Relaxed point defects in Ru2P (Pnma)

Each is one defect in a periodic cell, named by the atoms that it adds and removes. Nearby atoms may have rearranged, and its site needn't be the most stable one. Unless it was free, the lattice is the bulk crystal's, which may come from another functional.

One interstitial H atom (HP8Ru16), relaxed in r2SCAN with the lattice free:
25
Lattice="-0.0411 3.84 7.0939 -5.808 0.0031 -7.0582 -0.0897 -0.0178 14.1981" pbc="T T T"
Ru -5.121 0.961 -2.981
Ru -5.76 2.87 -1.006
P -4.329 0.955 -0.846
Ru -2.026 0.951 -0.631
H -2.824 1.267 1.049
Ru -5.636 0.962 1.108
Ru -3.091 0.94 2.653
P -4.503 2.888 2.753
Ru -5.211 0.948 4.194
P -1.553 0.952 4.342
Ru -3.192 2.887 4.649
Ru -5.816 2.895 6.069
P -4.362 0.958 6.312
Ru -2.083 0.966 6.533
Ru -3.682 2.888 7.713
P -1.41 2.869 7.825
Ru -5.677 0.956 8.181
Ru -3.082 0.952 9.607
P -4.557 2.855 9.854
Ru -0.975 2.876 10.036
P -1.649 0.948 11.367
Ru -3.239 2.861 11.756
Ru -3.686 2.856 14.814
P -1.401 2.939 14.92
Ru -1.032 2.852 17.141
